Relaxed structures: amorphous SiO2/HfO2 with an oxide layer of 75% Ge and 25% Eu

Each slab has the added oxide between SiO2 below and HfO2 above. Learned potentials melted, quenched and relaxed it. DFT then relaxed only its middle, for up to 12 steps.

A slab (Eu2Ge6Hf24O111Si24), relaxed in r2SCAN:
167
Lattice="10.5 0 0 0 10.5 0 0 0 29" pbc="T T F"
O 8.124 0.929 5.102
O 7.974 6.078 5.246
O 9.106 3.44 5.303
O 7.489 8.835 5.319
O 5.513 0.102 5.415
O 0.269 1.223 5.374
Si 9.298 1.867 5.74
Si 7.098 10.354 5.764
O 2.879 0.58 5.914
O 4.642 2.486 6.007
Si 8.251 4.642 6.025
O 5.643 7.14 6.039
Si 7.268 7.373 6
O 6.774 4.021 6.224
O 1.047 9.253 6.179
Si 1.318 0.357 6.295
Si 4.408 0.924 6.299
O 4.247 4.987 6.261
O 2.831 7.26 6.358
Si 5.257 3.793 6.693
Si 4.265 6.544 6.682
Si 1.547 7.996 7.085
O 7.22 0.104 7.376
O 9.171 1.807 7.36
O 9.016 5.047 7.414
O 0.276 7.023 7.368
O 8.074 7.434 7.433
O 1.049 0.831 7.832
O 4.71 0.629 7.889
Si 9.333 6.546 7.988
O 5.75 8.758 8.192
O 5.366 3.629 8.306
O 4.401 6.579 8.304
Si 6.03 10.327 8.429
Si 10.263 1.562 8.513
O 2.059 8.61 8.493
O 0.263 3.041 8.938
O 2.837 3.448 8.866
Si 5.149 7.697 9.279
Si 4.259 4.014 9.406
O 1.288 5.446 9.518
O 9.516 6.733 9.574
Si 1.431 3.838 9.682
O 9.729 0.817 9.88
Si 2.421 8.686 10.032
O 6.462 10.418 9.978
O 6.457 7.681 10.284
O 3.945 8.167 10.255
Si 0.389 6.478 10.421
O 2.42 10.243 10.484
O 4.453 4.707 10.738
O 1.273 7.793 10.761
Si 6.975 9.129 10.904
O 8.596 9.252 11.031
O 1.254 3.523 11.279
Si 9.515 0.103 11.354
O 10.47 5.752 11.778
Si 2.122 0.022 12.063
O 0.491 10.464 12.085
O 6.183 9.295 12.306
Si 0.382 4.319 12.419
O 8.591 0.823 12.503
O 2.807 1.379 12.635
O 9.469 3.606 12.819
O 2.965 9.261 12.774
O 6.254 5.133 12.921
Ge 4.692 9.315 13.212
O 1.208 4.536 13.781
O 4.633 2.996 13.884
Si 3.73 1.621 13.992
Ge 6.226 6.532 14.006
O 4.872 7.718 14.014
O 4.782 0.326 14.063
Si 5.833 4.05 14.129
O 9.477 9.239 14.113
Ge 8.734 0.305 14.22
O 7.712 7.284 14.308
Ge 8.95 3.261 14.457
O 7.193 3.282 14.588
O 10.288 6.838 14.638
O 9.559 1.69 14.93
Si 9.108 7.897 14.993
O 7.326 0.125 15.203
O 5.445 5.343 15.188
Ge 0.538 5.373 15.214
O 2.845 1.442 15.298
O 9.655 4.31 15.703
Eu 3.554 7.032 15.982
O 1.931 5.672 16.129
O 8.915 8.252 16.509
O 2.518 8.915 16.535
Hf 3.644 0.191 16.716
O 5.291 1.565 16.73
O 5.353 9.477 16.652
Ge 6.65 0.369 16.822
O 7.404 1.713 17.917
O 3.23 1.559 18.141
O 4.013 7.056 18.091
O 7.271 9.795 18.227
O 0.451 1.897 18.288
Eu 9.13 3.23 18.333
O 3.82 4.178 18.324
O 7.075 4.397 18.264
O 0.519 4.503 18.347
O 0.308 7.217 18.278
Hf 5.57 3.105 18.427
O 7.221 7.251 18.387
O 0.256 9.693 18.415
Hf 9.077 8.322 18.529
Hf 1.896 8.48 18.592
O 3.765 9.635 18.595
Hf 5.577 8.38 18.718
Hf 1.985 3.122 18.77
O 5.5 1.645 19.787
Hf 3.842 5.712 19.816
Hf 0.32 5.829 19.828
Hf 7.283 5.759 19.832
Hf 0.247 0.61 19.854
Hf 7.371 0.564 19.885
O 2.159 6.933 19.924
Hf 3.674 0.591 19.957
O 9.001 1.69 20.032
O 9.05 6.91 20.009
O 5.48 6.894 20.136
O 2.015 1.769 20.307
O 5.521 4.339 20.273
O 2.102 4.436 20.346
O 9.023 4.462 20.252
O 5.645 9.644 20.322
O 8.935 9.645 20.251
O 1.981 9.698 20.305
O 0.284 0.308 21.963
O 3.784 0.315 21.959
O 7.284 0.316 21.961
O 0.288 5.558 21.966
O 3.784 5.567 21.964
O 7.283 5.568 21.966
O 0.284 8.282 22.148
O 0.286 3.032 22.157
O 3.785 3.041 22.16
O 7.288 3.042 22.154
O 3.785 8.289 22.161
O 7.284 8.289 22.16
Hf 2.035 4.154 22.449
Hf 5.536 4.158 22.445
Hf 9.038 4.156 22.448
Hf 2.033 9.403 22.441
Hf 5.534 9.406 22.447
Hf 9.035 9.405 22.442
Hf 0.284 1.565 23.548
Hf 3.784 1.568 23.545
Hf 7.285 1.572 23.544
Hf 0.285 6.82 23.546
Hf 3.784 6.818 23.55
Hf 7.284 6.821 23.551
O 2.033 0.273 23.913
O 5.532 0.278 23.916
O 9.033 0.275 23.915
O 2.037 5.525 23.92
O 5.533 5.527 23.919
O 9.035 5.527 23.919
O 2.033 2.715 23.977
O 5.537 2.718 23.969
O 9.035 2.717 23.974
O 2.029 7.967 23.972
O 5.535 7.969 23.978
O 9.038 7.969 23.971

A slab (Eu2Ge6Hf24O111Si24), relaxed in r2SCAN:
167
Lattice="10.5 0 0 0 10.5 0 0 0 29" pbc="T T F"
O 7.371 4.934 5.199
O 4.651 5.591 5.171
O 1.428 1.684 5.446
O 9.384 2.866 5.441
O 2.756 3.813 5.407
O 6.246 7.569 5.386
O 9.777 0.232 5.711
Si 6.162 5.963 5.688
O 4.251 1.66 5.873
Si 10.389 1.69 6.015
Si 8.045 3.649 6.027
Si 3.29 5.213 5.99
O 2.093 6.323 6.002
O 6.211 10.37 6.012
Si 2.782 2.344 6.095
O 6.855 2.518 6.051
O 8.3 8.687 6.159
O 0.492 8.458 6.349
Si 6.706 8.83 6.332
Si 5.757 1.38 6.486
Si 9.676 9.382 6.594
Si 1.117 7.121 7.041
O 6.214 5.723 7.294
O 8.59 4.231 7.467
O 3.717 4.89 7.52
O 10.267 6.33 7.526
O 10.495 1.789 7.646
O 2.528 2.356 7.714
O 6.161 8.542 7.829
O 5.701 1.542 8.099
O 9.468 9.701 8.165
O 0.676 4.146 8.331
Si 9.78 4.975 8.293
Si 5.046 5.304 8.325
O 2.06 7.514 8.312
Si 1.121 2.605 8.488
O 4.351 6.565 9.156
Si 6.74 8.898 9.27
Si 6.719 1.499 9.357
O 7.964 2.459 9.42
O 5.669 4.393 9.455
O 8.113 8.121 9.518
O 7.053 10.435 9.503
Si 9.517 8.942 9.593
Si 2.906 7.053 9.661
O 9.219 5.284 9.843
O 1.019 2.197 10.004
O 10.322 7.636 10.2
O 5.824 8.33 10.452
O 3.192 8.396 10.553
O 9.89 10.06 10.632
O 5.874 1.963 10.707
Eu 7.324 4.015 10.787
O 2.255 6.035 10.806
Si 9.457 6.492 10.988
O 3.26 2.215 11.174
Si 4.54 8.81 11.303
Si 1.671 2.127 11.471
O 4.478 10.385 11.462
Si 4.62 1.482 11.584
O 7.897 6.58 11.643
O 1.273 0.652 12.044
Si 10.22 0.192 12.064
O 9.221 1.465 12.103
O 10.393 6.07 12.239
O 7.564 9.477 12.304
O 1.108 3.283 12.43
Ge 1.643 6.217 12.486
Ge 6.95 7.862 12.566
O 5.059 8.013 12.695
O 7.581 3.531 12.945
O 4.907 1.88 13.114
O 2.209 7.735 13.206
O 10.005 9.734 13.372
Ge 8.523 2.237 13.508
O 1.988 5.217 13.924
Ge 8.366 9.557 14.019
O 7.569 0.833 14.243
O 7.548 7.916 14.245
Si 3.961 1.347 14.309
O 2.442 1.845 14.294
O 4.036 10.245 14.34
Hf 1.101 3.344 14.434
Hf 3.485 8.414 14.518
O 9.848 2.45 14.615
O 4.473 6.877 15.276
O 4.666 1.988 15.65
O 10.495 4.876 15.661
O 8.66 9.795 15.835
O 2.418 3.525 16.214
Eu 2.058 5.914 16.213
O 2.405 8.458 16.212
Hf 7.091 0.686 16.254
O 5.84 4.82 16.322
Si 5.171 6.241 16.59
O 9.715 7.368 16.707
Si 3.531 2.464 16.754
O 5.672 9.991 16.753
Ge 9.655 5.627 17.003
O 7.328 2.345 17.33
O 3.156 1.031 17.538
O 3.862 5.939 17.591
O 6.071 7.161 17.587
Hf 9.558 9.145 17.628
O 0.56 0.091 17.816
O 8.144 5.185 17.864
O 7.877 0.004 18.017
O 4.408 3.12 17.967
Hf 6.339 3.896 18.035
O 0.668 5.542 18.024
Hf 2.359 9.548 18.004
Hf 6.196 9.145 18.52
O 3.986 8.58 18.675
O 0.868 8.184 18.807
O 8.183 8.271 18.773
O 9.513 2.577 19.228
Hf 7.871 1.48 19.442
Hf 4.348 6.762 19.432
Hf 0.61 1.45 19.464
Hf 3.988 1.724 19.522
Hf 7.634 6.547 19.465
O 6.165 2.619 19.649
Ge 0.764 6.53 19.569
O 2.285 2.626 19.673
O 5.953 5.277 19.667
O 2.509 0.079 19.856
O 5.879 0.103 19.853
O 2.447 5.975 19.933
O 9.511 0.13 19.986
O 9.566 5.965 19.973
O 6.025 7.773 20.039
O 4.222 1.325 21.546
O 7.731 1.328 21.544
O 0.728 6.575 21.548
O 4.225 6.576 21.548
O 7.728 6.579 21.545
O 0.727 1.327 21.552
O 0.726 4.053 21.741
O 4.223 4.055 21.737
O 7.724 4.057 21.738
O 0.728 9.302 21.739
O 4.224 9.305 21.744
O 7.727 9.308 21.74
Hf 2.474 5.174 22.033
Hf 5.974 5.174 22.031
Hf 9.474 5.173 22.031
Hf 2.475 10.423 22.037
Hf 5.975 10.422 22.031
Hf 9.478 10.425 22.032
Hf 0.725 2.589 23.133
Hf 4.223 2.588 23.127
Hf 7.725 2.587 23.126
Hf 0.725 7.838 23.131
Hf 4.225 7.837 23.132
Hf 7.726 7.84 23.128
O 2.476 1.3 23.506
O 5.976 1.298 23.497
O 9.475 1.299 23.503
O 2.475 6.549 23.503
O 5.977 6.549 23.5
O 9.476 6.55 23.5
O 2.475 3.741 23.559
O 5.972 3.738 23.553
O 9.473 3.74 23.557
O 2.474 8.99 23.564
O 5.976 8.99 23.556
O 9.476 8.992 23.557

A slab (Eu2Ge6Hf24O111Si24), relaxed in r2SCAN:
167
Lattice="10.5 0 0 0 10.5 0 0 0 29" pbc="T T F"
O 0.847 8.879 5.054
O 0.932 1.259 5.269
O 0.265 6.257 5.381
O 2.784 7.264 5.396
Si 1.23 7.497 5.824
Si 0.783 10.255 5.905
O 1.045 3.868 5.974
O 8.918 4.305 6.043
O 5.348 8.243 6.006
O 4.71 5.647 6.134
Si 10.377 4.962 6.287
Si 4.135 7.156 6.253
Si 1.398 2.364 6.398
O 9.794 10.191 6.501
O 8.168 1.87 6.624
O 2.973 2.084 6.7
O 4.761 0.127 6.79
O 6.418 3.913 6.821
O 2.071 10.156 6.923
Si 7.937 3.423 6.998
O 7.31 9.97 7.006
Si 5.804 9.42 7.074
Si 8.584 0.428 7.248
Si 3.33 0.616 7.33
Si 5.347 4.935 7.449
O 1.03 7.616 7.453
O 0.608 2.029 7.779
O 10.328 5.417 7.85
O 3.703 7.353 7.812
O 4.253 4.157 8.359
O 5.888 6.121 8.472
O 8.192 3.64 8.571
Si 0.256 6.779 8.618
O 5.713 8.797 8.578
O 9.165 0.664 8.77
O 3.46 0.611 8.937
Si 4.938 7.411 8.868
O 9.431 7.647 9.074
Si 10.46 1.533 9.189
O 1.221 6.563 9.882
O 1.079 0.73 10.037
Si 3.977 3.795 9.968
O 2.705 2.791 10.097
Si 8.764 3.767 10.069
Si 2.632 1.167 10.181
O 9.972 2.702 10.179
O 4.581 7.419 10.429
O 9.35 5.181 10.545
Si 9.094 8.299 10.529
O 8.059 9.527 10.505
O 5.159 3.034 10.77
O 3.617 5.097 10.873
O 7.598 3.599 11.147
O 0.106 8.572 11.159
O 3.333 0.476 11.434
O 6.923 1.225 11.433
Si 1.005 7.215 11.363
Si 3.838 6.54 11.548
O 8.389 7.274 11.582
Si 7.2 10.18 11.711
Si 6.409 2.72 11.765
O 5.717 9.512 11.877
Si 9.154 5.893 12.015
O 2.478 7.312 11.966
O 0.2 6.275 12.396
Si 4.378 10.271 12.438
O 4.619 6.471 12.984
O 8.172 10.086 13.024
O 8.472 5.199 13.242
O 3.475 9.262 13.307
O 4.941 0.936 13.375
O 6.233 3.081 13.354
O 0.496 9.387 14.014
Ge 9.303 9.693 14.25
Si 4.288 6.39 14.565
Eu 7.21 4.478 14.763
O 3.443 4.999 14.778
Hf 2.307 9.118 14.806
O 8.649 8.233 15.04
Hf 5.052 1.575 15.179
O 3.294 0.304 15.406
O 0.675 1.937 15.379
O 5.688 6.253 15.389
O 3.365 7.497 15.353
O 8.934 0.332 15.572
O 3.289 2.59 15.888
O 8.704 3.323 15.909
Ge 9.555 1.884 16.082
O 5.917 0.166 16.203
Ge 2.041 1.265 16.24
O 5.827 3.176 16.185
Ge 3.009 4.279 16.279
O 1.336 10.036 16.615
Ge 8.967 8.16 16.725
O 1.393 4.271 16.848
O 10.368 7.099 16.912
Eu 5.526 6.88 17.523
O 4.039 4.809 17.709
O 7.475 7.968 17.657
O 9.86 1.733 17.944
O 1.846 1.645 18.025
O 9.459 9.274 18.029
Hf 5.816 0.05 18.145
O 7.147 1.673 18.087
O 6.777 5.125 18.111
O 4.563 8.874 18.093
O 4.557 1.633 18.151
Hf 5.957 3.281 18.188
Hf 0.563 3.592 18.54
O 9.702 5.143 18.453
Hf 0.655 10.301 18.511
Ge 0.377 6.787 18.582
O 1.492 8.287 18.825
O 1.576 5.622 19.085
Hf 8.47 1.644 19.626
O 7.249 10.276 19.647
Hf 3.254 1.643 19.663
Hf 3.343 5.007 19.695
Hf 8.12 5.223 19.669
Hf 8.272 8.593 19.692
Hf 3.342 8.772 19.66
O 2.114 3.346 19.83
O 7.336 3.374 19.856
O 4.181 6.864 19.928
O 2.128 10.455 19.875
O 4.649 3.434 20.038
O 7.182 6.97 20.031
O 9.829 7.122 20.02
O 4.59 10.443 20.128
O 9.838 10.498 20.134
O 9.882 3.178 20.154
O 3.426 1.665 21.757
O 8.674 1.663 21.753
O 3.421 5.157 21.759
O 8.671 5.157 21.761
O 3.425 8.656 21.76
O 8.673 8.654 21.759
O 5.95 1.659 21.949
O 0.699 1.66 21.954
O 0.697 5.159 21.962
O 5.948 5.157 21.956
O 0.699 8.656 21.957
O 5.949 8.657 21.954
Hf 4.833 3.408 22.242
Hf 10.084 3.408 22.246
Hf 4.834 6.906 22.243
Hf 10.084 6.908 22.249
Hf 4.837 10.409 22.243
Hf 10.087 10.408 22.241
Hf 2.171 1.659 23.341
Hf 7.421 1.659 23.338
Hf 2.17 5.157 23.346
Hf 7.419 5.157 23.344
Hf 2.17 8.656 23.344
Hf 7.419 8.656 23.342
O 3.462 3.408 23.715
O 8.713 3.407 23.718
O 3.461 6.907 23.714
O 8.711 6.908 23.719
O 3.464 10.41 23.713
O 8.713 10.411 23.708
O 1.021 3.406 23.773
O 6.271 3.407 23.767
O 1.021 6.91 23.777
O 6.271 6.909 23.77
O 1.024 10.409 23.767
O 6.274 10.41 23.767
